Relaxed crystal structures

ZrV2O7 (P63/mmc), relaxed in r2SCAN+U:
{"group": "P6_3/mmc", "cell": {"a": 5.701, "c": 14.102}, "sites": [["Zr", "2a", 0, 0, 0], ["V", "4f", "1/3", "2/3", 0.1249], ["O", "2c", "1/3", "2/3", 0.25], ["O", "12k", 0.1723, 0.3446, 0.0851]]}

ZnV2O6 (I4/mmm), relaxed in r2SCAN+U:
{"group": "I4/mmm", "cell": {"a": 9.981, "c": 9.783}, "sites": [["Zn", "4d", 0, 0.5, 0.25], ["V", "8j", 0.2525, 0.5, 0], ["O", "8h", 0.3569, 0.3569, 0], ["O", "16n", 0, 0.3424, 0.3617]]}

ZnV2O6 (C2221), relaxed in r2SCAN+U:
{"group": "C222_1", "cell": {"a": 14.103, "b": 7.961, "c": 7.734}, "sites": [["Zn", "4a", 0.2415, 0, 0], ["V", "8c", 0.1109, 0.347, 0.1613], ["O", "8c", 0.1624, 0.1808, 0.0747], ["O", "8c", 0.3218, 0.9286, 0.1858], ["O", "4b", 0, 0.2884, 0.25], ["O", "4a", 0.5903, 0, 0]]}

ZnV2O6 (I41/amd), relaxed in r2SCAN+U:
{"group": "I4_1/amd", "origin": 1, "cell": {"a": 5.768, "c": 24.896}, "sites": [["Zn", "4a", 0, 0, 0], ["V", "8e", 0, 0, 0.3339], ["O", "16h", 0, 0.2342, 0.2958], ["O", "8d", 0, 0.25, 0.625]]}

ThV2O7 (P63/mmc), relaxed in r2SCAN+U:
{"group": "P6_3/mmc", "cell": {"a": 6.047, "c": 14.518}, "sites": [["Th", "2a", 0, 0, 0], ["V", "4f", "1/3", "2/3", 0.1284], ["O", "2c", "1/3", "2/3", 0.25], ["O", "12k", 0.1815, 0.363, 0.0894]]}

BeV2O6 (Ama2), relaxed in r2SCAN+U:
{"group": "Ama2", "cell": {"a": 5.583, "b": 12.892, "c": 7.299}, "sites": [["V", "4b", 0.25, 0.0654, 0], ["V", "4b", 0.25, 0.1503, 0.5797], ["Be", "4b", 0.25, 0.3024, 0.9101], ["O", "4a", 0, 0, 0.0892], ["O", "8c", 0.0032, 0.3601, 0.9561], ["O", "4b", 0.25, 0.1897, 0.0403], ["O", "4b", 0.25, 0.0528, 0.7683], ["O", "4b", 0.25, 0.2594, -0.3004]]}
